Relaxed structures: Fd-3m C(100) on P-3m1 SrMg2N2(10-11)

8 cells of C(100) on 2 of SrMg2N2(10-11), with [001] along [1-210]; the film is strained by +1.2% and −0.8% in the plane and +0.1% along its normal. The learned potential PET-MAD placed the film on the substrate, for up to three pairs of terminations. DFT then relaxed up to 6 Å on each side of the interface, with the rest of the substrate held and the rest of the film rigid, and the same atoms of each slab alone.

The interface (C128H16Mg28N28Sr14), relaxed in r2SCAN+rVV10:
214
Lattice="3.6027 0 0 0 14.1214 0 0 0 48" pbc="T T F"
Mg 3.599 2.776 6.654
Mg 1.798 9.836 6.654
Sr 0.003 5.916 7.116
Sr 1.804 12.977 7.116
N 1.799 3.717 7.161
N 3.6 10.777 7.161
N 3.601 0.815 7.565
N 1.8 7.876 7.565
Mg 1.798 1.743 8.246
Mg 3.599 8.803 8.246
Mg 1.8 4.224 9.241
Mg 3.602 11.285 9.241
N 3.602 5.171 9.931
N 1.801 12.232 9.931
Sr 0 0.129 10.121
Sr 1.801 7.19 10.121
N 1.801 2.227 10.3
N 0 9.288 10.3
Mg 3.602 3.183 10.939
Mg 1.8 10.244 10.939
Mg 0 5.589 12.073
Mg 1.801 12.649 12.073
N 1.801 6.551 12.758
N 0 13.612 12.758
Sr 1.801 1.546 12.905
Sr 0 8.607 12.905
N 0 3.601 13.052
N 1.801 10.662 13.052
Mg 1.801 4.564 13.736
Mg 0 11.625 13.736
Mg 1.801 6.967 14.871
Mg 0 14.028 14.871
N 1.801 0.87 15.556
N 0 7.93 15.556
Sr 0 2.925 15.703
Sr 1.801 9.985 15.703
N 1.801 4.98 15.85
N 0 12.041 15.85
Mg 0 5.943 16.535
Mg 1.801 13.004 16.535
Mg 1.801 1.285 17.67
Mg 0 8.346 17.67
N 0 2.248 18.355
N 1.801 9.309 18.355
Sr 1.801 4.303 18.502
Sr 0 11.364 18.502
N 0 6.359 18.649
N 1.801 13.419 18.649
Mg 0 0.261 19.334
Mg 1.801 7.322 19.334
Mg 0 2.664 20.478
Mg 1.813 9.723 20.485
N 1.797 3.612 21.109
N 0.015 10.687 21.124
Sr 3.583 5.723 21.306
Sr 1.833 12.785 21.312
N 1.81 7.731 21.444
N 0.007 0.67 21.471
Mg 1.806 1.613 22.174
Mg 0.014 8.642 22.167
Mg 1.764 4.086 23.17
Mg 0.071 11.128 23.195
N 3.572 5.036 23.796
N 1.865 12.078 23.843
N 1.746 2.167 24.234
N 0.097 9.173 24.201
Sr 1.728 6.961 24.393
Sr 0.077 14.048 24.354
Mg 3.546 3.125 24.845
Mg 1.901 10.104 24.832
C 3.418 4.005 27.136
C 2.381 10.062 27.13
C 3.406 0.481 27.158
C 2.399 3.001 27.163
C 2.407 6.538 27.152
C 3.407 7.542 27.161
C 3.402 11.072 27.195
C 2.394 13.602 27.159
C 1.104 3.503 27.843
C 2.907 5.269 27.841
C 1.107 7.038 27.835
C 1.097 14.097 27.843
C 2.906 1.742 27.861
C 2.901 8.808 27.85
C 1.096 10.579 27.851
C 2.898 12.336 27.858
C 1.939 0.918 28.785
C 0.264 2.569 28.786
C 1.95 4.448 28.777
C 0.265 6.091 28.776
C 1.938 7.982 28.781
C 0.255 9.627 28.786
C 1.935 11.513 28.79
C 0.259 13.157 28.786
C 2.905 7.037 29.647
C 1.102 1.744 29.708
C 2.905 3.509 29.653
C 1.106 5.27 29.702
C 1.101 8.804 29.706
C 2.897 10.569 29.655
C 1.096 12.335 29.711
C 2.901 14.098 29.656
C 0.196 0.857 30.568
C 2.008 2.631 30.57
C 0.196 4.388 30.567
C 2.009 6.161 30.566
C 0.194 7.916 30.568
C 2.005 9.691 30.57
C 0.193 11.445 30.572
C 2.005 13.219 30.571
C 2.902 1.743 31.457
C 1.1 3.508 31.457
C 2.902 5.273 31.457
C 1.1 7.038 31.457
C 2.902 8.803 31.457
C 1.1 10.569 31.457
C 2.902 12.334 31.457
C 1.1 14.099 31.457
C 2.001 0.86 32.347
C 0.2 2.625 32.347
C 2.001 4.39 32.347
C 0.2 6.156 32.347
C 2.001 7.921 32.347
C 0.2 9.686 32.347
C 2.001 11.451 32.347
C 0.2 13.216 32.347
C 1.1 1.743 33.238
C 2.902 3.508 33.238
C 1.1 5.273 33.238
C 2.902 7.038 33.238
C 1.1 8.803 33.238
C 2.902 10.569 33.238
C 1.1 12.334 33.238
C 2.902 14.099 33.238
C 0.2 0.86 34.128
C 2.001 2.625 34.128
C 0.2 4.39 34.128
C 2.001 6.156 34.128
C 0.2 7.921 34.128
C 2.001 9.686 34.128
C 0.2 11.451 34.128
C 2.001 13.216 34.128
C 2.902 1.743 35.018
C 1.1 3.508 35.018
C 2.902 5.273 35.018
C 1.1 7.038 35.018
C 2.902 8.803 35.018
C 1.1 10.569 35.018
C 2.902 12.334 35.018
C 1.1 14.099 35.018
C 2.001 0.86 35.908
C 0.2 2.625 35.908
C 2.001 4.39 35.908
C 0.2 6.156 35.908
C 2.001 7.921 35.908
C 0.2 9.686 35.908
C 2.001 11.451 35.908
C 0.2 13.216 35.908
C 1.101 1.742 36.794
C 2.902 3.508 36.794
C 1.101 5.273 36.794
C 2.902 7.038 36.794
C 1.101 8.803 36.794
C 2.902 10.568 36.794
C 1.101 12.334 36.794
C 2.902 14.099 36.794
C 0.2 0.86 37.682
C 2.002 2.625 37.682
C 0.2 4.39 37.682
C 2.002 6.156 37.682
C 0.2 7.921 37.682
C 2.002 9.686 37.682
C 0.2 11.451 37.682
C 2.002 13.216 37.682
C 2.9 1.741 38.565
C 1.099 3.506 38.565
C 2.9 5.271 38.565
C 1.099 7.037 38.565
C 2.9 8.802 38.565
C 1.099 10.567 38.565
C 2.9 12.332 38.565
C 1.099 14.097 38.565
C 1.997 0.858 39.465
C 0.195 2.623 39.465
C 1.997 4.388 39.465
C 0.195 6.153 39.465
C 1.997 7.918 39.465
C 0.195 9.684 39.465
C 1.997 11.449 39.465
C 0.195 13.214 39.465
C 3.006 0.082 40.3
C 1.205 1.847 40.3
C 3.006 3.612 40.3
C 1.205 5.378 40.3
C 3.006 7.143 40.3
C 1.205 8.908 40.3
C 3.006 10.673 40.3
C 1.205 12.438 40.3
H 0.085 0.821 40.558
H 1.886 2.586 40.558
H 0.085 4.351 40.558
H 1.886 6.116 40.558
H 0.085 7.881 40.558
H 1.886 9.646 40.558
H 0.085 11.412 40.558
H 1.886 13.177 40.558
H 0.943 1.54 41.313
H 2.745 3.305 41.313
H 0.943 5.07 41.313
H 2.745 6.836 41.313
H 0.943 8.601 41.313
H 2.745 10.366 41.313
H 0.943 12.131 41.313
H 2.745 13.896 41.313

The strained slab of Fd-3m C(100) alone (C128H16), relaxed in r2SCAN+rVV10:
144
Lattice="3.6027 0 0 0 14.1214 0 0 0 28" pbc="T T F"
C 3.455 0.446 6.932
C 2.47 3.006 6.928
C 3.455 3.98 6.932
C 2.465 6.534 6.93
C 3.452 7.506 6.931
C 2.469 10.062 6.929
C 3.454 11.038 6.932
C 2.468 13.593 6.929
C 2.962 1.727 7.6
C 1.161 3.488 7.592
C 2.962 5.258 7.605
C 1.159 7.024 7.592
C 2.96 8.785 7.603
C 1.162 10.55 7.591
C 2.962 12.317 7.604
C 1.163 14.083 7.593
C 2.003 0.906 8.542
C 0.322 2.545 8.542
C 2 4.433 8.543
C 0.325 6.078 8.542
C 1.998 7.965 8.543
C 0.321 9.608 8.54
C 1.997 11.495 8.542
C 0.322 13.14 8.542
C 2.966 3.491 9.41
C 2.964 7.022 9.409
C 2.961 10.551 9.408
C 2.962 14.082 9.413
C 1.165 1.727 9.466
C 1.162 5.256 9.465
C 1.16 8.788 9.465
C 1.159 12.317 9.466
C 0.257 0.841 10.326
C 2.068 2.615 10.326
C 0.256 4.37 10.327
C 2.067 6.144 10.326
C 0.256 7.901 10.326
C 2.067 9.674 10.326
C 0.253 11.427 10.326
C 2.066 13.203 10.328
C 2.963 1.727 11.217
C 1.162 3.492 11.217
C 2.963 5.257 11.217
C 1.162 7.022 11.217
C 2.963 8.787 11.217
C 1.162 10.553 11.217
C 2.963 12.318 11.217
C 1.162 14.083 11.217
C 2.062 0.844 12.107
C 0.261 2.609 12.107
C 2.062 4.375 12.107
C 0.261 6.14 12.107
C 2.062 7.905 12.107
C 0.261 9.67 12.107
C 2.062 11.435 12.107
C 0.261 13.2 12.107
C 1.162 1.727 12.997
C 2.963 3.492 12.997
C 1.162 5.257 12.997
C 2.963 7.022 12.997
C 1.162 8.787 12.997
C 2.963 10.553 12.997
C 1.162 12.318 12.997
C 2.963 14.083 12.997
C 0.261 0.844 13.887
C 2.062 2.609 13.887
C 0.261 4.375 13.887
C 2.062 6.14 13.887
C 0.261 7.905 13.887
C 2.062 9.67 13.887
C 0.261 11.435 13.887
C 2.062 13.2 13.887
C 2.963 1.727 14.777
C 1.162 3.492 14.777
C 2.963 5.257 14.777
C 1.162 7.022 14.777
C 2.963 8.787 14.777
C 1.162 10.553 14.777
C 2.963 12.318 14.777
C 1.162 14.083 14.777
C 2.062 0.844 15.668
C 0.261 2.609 15.668
C 2.062 4.375 15.668
C 0.261 6.14 15.668
C 2.062 7.905 15.668
C 0.261 9.67 15.668
C 2.062 11.435 15.668
C 0.261 13.2 15.668
C 1.162 1.727 16.553
C 2.963 3.492 16.553
C 1.162 5.257 16.553
C 2.963 7.022 16.553
C 1.162 8.787 16.553
C 2.963 10.553 16.553
C 1.162 12.318 16.553
C 2.963 14.083 16.553
C 0.262 0.844 17.442
C 2.063 2.609 17.442
C 0.262 4.374 17.442
C 2.063 6.14 17.442
C 0.262 7.905 17.442
C 2.063 9.67 17.442
C 0.262 11.435 17.442
C 2.063 13.2 17.442
C 2.962 1.725 18.325
C 1.16 3.49 18.325
C 2.962 5.256 18.325
C 1.16 7.021 18.325
C 2.962 8.786 18.325
C 1.16 10.551 18.325
C 2.962 12.316 18.325
C 1.16 14.082 18.325
C 2.058 0.842 19.224
C 0.257 2.607 19.224
C 2.058 4.372 19.224
C 0.257 6.137 19.224
C 2.058 7.902 19.224
C 0.257 9.668 19.224
C 2.058 11.433 19.224
C 0.257 13.198 19.224
C 3.067 0.066 20.059
C 1.266 1.831 20.059
C 3.067 3.596 20.059
C 1.266 5.362 20.059
C 3.067 7.127 20.059
C 1.266 8.892 20.059
C 3.067 10.657 20.059
C 1.266 12.422 20.059
H 0.146 0.805 20.317
H 1.948 2.57 20.317
H 0.146 4.335 20.317
H 1.948 6.1 20.317
H 0.146 7.865 20.317
H 1.948 9.63 20.317
H 0.146 11.396 20.317
H 1.948 13.161 20.317
H 1.005 1.524 21.072
H 2.806 3.289 21.072
H 1.005 5.054 21.072
H 2.806 6.82 21.072
H 1.005 8.585 21.072
H 2.806 10.35 21.072
H 1.005 12.115 21.072
H 2.806 13.88 21.072
